Relaxed structures: I4/mmm SrO2(001) on I41/amd In2S3(001)

5 cells of SrO2(001) on 1 of In2S3(001), with [2-10] along [010]; the film is strained by −3.2% and −3.2% in the plane and +2.1% along its normal. The learned potential PET-MAD placed the film on the substrate, for up to three pairs of terminations. DFT then relaxed up to 6 Å on each side of the interface, with the rest of the substrate held and the rest of the film rigid, and the same atoms of each slab alone.

The interface (24 In, 60 O, 36 S and 30 Sr atoms), relaxed in r2SCAN+rVV10:
150
Lattice="7.6427 0 0 0 7.6427 0 0 0 57.6" pbc="T T F"
S 2.119 3.824 7.257
S 5.523 3.818 7.26
S 5.576 0 7.696
S 2.061 7.64 7.695
In 3.817 1.911 7.822
In 3.82 5.731 7.819
In -0.001 3.821 8.588
In 1.831 0 10.234
In 5.814 0.002 10.234
S 0.002 1.899 10.24
S 7.642 5.744 10.238
S 3.823 1.803 10.346
S 3.821 5.841 10.345
In 3.821 3.821 11.725
S 1.841 0 12.794
S 5.802 0 12.794
In 0 1.763 12.926
In 0 5.88 12.926
S 1.741 3.821 13.069
S 5.902 3.821 13.069
S 0 2.08 15.547
S 0 5.562 15.547
In 2.058 3.821 15.69
In 5.584 3.821 15.69
S 3.821 1.98 15.822
S 3.821 5.662 15.822
In 0 0 16.891
S 1.961 3.821 18.339
S 5.682 3.821 18.339
S 1.961 0 18.399
S 5.682 0 18.399
In 3.821 1.911 18.369
In 3.821 5.732 18.369
In 0 3.821 19.847
S 3.821 1.841 20.916
S 3.821 5.802 20.916
In 2.058 0 21.048
In 5.584 0 21.048
S 0 1.741 21.191
S 0 5.902 21.191
S 1.741 0 23.669
S 5.902 0 23.669
In 0 2.058 23.812
In 0 5.584 23.812
S 1.841 3.821 23.944
S 5.802 3.821 23.944
In 3.822 7.638 25
S 0.004 1.948 26.492
S 3.819 1.989 26.454
In 1.878 3.823 26.502
In 5.767 3.817 26.501
S 3.826 5.649 26.459
S 7.64 5.69 26.492
In 0.001 7.64 28.068
In 3.795 1.925 29.034
In 3.85 5.706 29.044
S 2.055 3.807 29.063
S 5.59 3.827 29.062
S 5.538 0.039 29.399
S 2.105 7.596 29.398
O 4.582 6.072 31.748
O 3.068 1.511 31.756
O 6.091 3.028 31.856
O 1.558 4.556 31.857
O 0.003 7.613 31.868
Sr 5.379 0.717 32.582
Sr 0.764 2.275 32.567
Sr 6.884 5.309 32.57
Sr 2.269 6.868 32.585
Sr 3.825 3.792 32.69
O 3.098 1.519 33.265
O 4.549 6.067 33.257
O 6.138 3.008 33.361
O 1.511 4.575 33.361
O 0.003 7.613 33.369
O 5.335 0.725 35.21
O 0.787 2.259 35.21
O 3.826 3.792 35.216
O 6.862 5.322 35.21
O 2.316 6.855 35.21
Sr 6.125 3.021 35.942
Sr 1.525 4.56 35.942
Sr 0.004 7.612 35.937
Sr 3.06 1.497 35.978
Sr 4.59 6.085 35.981
O 5.354 0.734 36.704
O 0.768 2.262 36.704
O 3.825 3.791 36.704
O 6.882 5.319 36.704
O 2.296 6.848 36.704
O 3.061 1.498 38.59
O 6.118 3.026 38.59
O 1.532 4.555 38.59
O 4.59 6.084 38.59
O 0.004 7.612 38.59
Sr 5.354 0.734 39.343
Sr 0.768 2.263 39.343
Sr 3.825 3.791 39.343
Sr 6.883 5.32 39.343
Sr 2.297 6.848 39.343
O 3.061 1.498 40.095
O 6.118 3.026 40.095
O 1.532 4.555 40.095
O 4.589 6.083 40.095
O 0.004 7.612 40.095
O 5.354 0.734 41.981
O 0.768 2.262 41.981
O 3.825 3.791 41.981
O 6.882 5.319 41.981
O 2.297 6.848 41.981
Sr 3.061 1.498 42.734
Sr 6.118 3.027 42.734
Sr 1.533 4.556 42.734
Sr 4.59 6.084 42.734
Sr 0.004 7.613 42.734
O 5.354 0.734 43.486
O 0.768 2.262 43.486
O 3.825 3.791 43.486
O 6.882 5.319 43.486
O 2.296 6.848 43.486
O 3.061 1.498 45.371
O 6.118 3.026 45.371
O 1.532 4.555 45.371
O 4.59 6.084 45.371
O 0.004 7.612 45.371
Sr 5.352 0.735 46.113
Sr 0.766 2.263 46.113
Sr 3.823 3.792 46.113
Sr 6.88 5.32 46.113
Sr 2.295 6.849 46.113
O 3.057 1.501 46.868
O 6.114 3.029 46.868
O 1.529 4.558 46.868
O 4.586 6.086 46.868
O 0 7.615 46.868
O 5.354 0.726 48.771
O 0.769 2.255 48.771
O 3.826 3.783 48.771
O 6.883 5.312 48.771
O 2.297 6.84 48.771
Sr 3.062 1.491 49.486
Sr 6.119 3.019 49.486
Sr 1.533 4.548 49.486
Sr 4.59 6.076 49.486
Sr 0.005 7.605 49.486
O 5.354 0.725 50.282
O 0.768 2.253 50.282
O 3.825 3.782 50.282
O 6.882 5.31 50.282
O 2.297 6.839 50.282

The strained slab of I4/mmm SrO2(001) alone (60 O and 30 Sr atoms), relaxed in r2SCAN+rVV10:
90
Lattice="7.6427 0 0 0 7.6427 0 0 0 32" pbc="T T F"
O 3.063 1.492 6.778
O 6.12 3.021 6.777
O 1.534 4.549 6.777
O 4.591 6.078 6.777
O 0.005 7.606 6.777
Sr 5.356 0.728 7.577
Sr 0.77 2.256 7.575
Sr 3.827 3.785 7.577
Sr 6.884 5.314 7.575
Sr 2.299 6.842 7.575
O 3.062 1.492 8.284
O 6.12 3.021 8.283
O 1.534 4.549 8.283
O 4.591 6.078 8.283
O 0.006 7.606 8.283
O 5.355 0.732 10.176
O 0.769 2.26 10.176
O 3.826 3.789 10.176
O 6.883 5.318 10.176
O 2.298 6.846 10.176
Sr 3.062 1.496 10.916
Sr 6.12 3.024 10.916
Sr 1.534 4.553 10.917
Sr 4.591 6.082 10.917
Sr 0.005 7.61 10.917
O 5.356 0.731 11.668
O 0.77 2.26 11.668
O 3.827 3.788 11.668
O 6.884 5.317 11.668
O 2.298 6.845 11.668
O 3.063 1.496 13.553
O 6.12 3.024 13.553
O 1.534 4.553 13.553
O 4.591 6.081 13.553
O 0.006 7.61 13.553
Sr 5.356 0.732 14.306
Sr 0.77 2.261 14.306
Sr 3.827 3.789 14.306
Sr 6.885 5.318 14.306
Sr 2.299 6.846 14.306
O 3.063 1.496 15.059
O 6.12 3.024 15.059
O 1.534 4.553 15.059
O 4.591 6.081 15.059
O 0.006 7.61 15.059
O 5.356 0.731 16.944
O 0.77 2.26 16.944
O 3.827 3.788 16.944
O 6.884 5.317 16.944
O 2.299 6.846 16.944
Sr 3.063 1.496 17.697
Sr 6.12 3.025 17.697
Sr 1.535 4.553 17.697
Sr 4.592 6.082 17.697
Sr 0.006 7.61 17.697
O 5.356 0.731 18.45
O 0.77 2.26 18.45
O 3.827 3.788 18.45
O 6.884 5.317 18.45
O 2.298 6.845 18.45
O 3.063 1.496 20.335
O 6.12 3.024 20.335
O 1.534 4.553 20.335
O 4.591 6.081 20.335
O 0.006 7.61 20.335
Sr 5.354 0.732 21.076
Sr 0.768 2.261 21.076
Sr 3.825 3.789 21.076
Sr 6.882 5.318 21.076
Sr 2.297 6.847 21.076
O 3.059 1.499 21.831
O 6.117 3.027 21.831
O 1.531 4.556 21.831
O 4.588 6.084 21.831
O 0.002 7.613 21.831
O 5.356 0.724 23.734
O 0.771 2.252 23.734
O 3.828 3.781 23.734
O 6.885 5.31 23.734
O 2.299 6.838 23.734
Sr 3.064 1.488 24.449
Sr 6.121 3.017 24.449
Sr 1.535 4.546 24.449
Sr 4.592 6.074 24.449
Sr 0.007 7.603 24.449
O 5.356 0.722 25.246
O 0.77 2.251 25.246
O 3.827 3.78 25.246
O 6.884 5.308 25.246
O 2.299 6.837 25.246
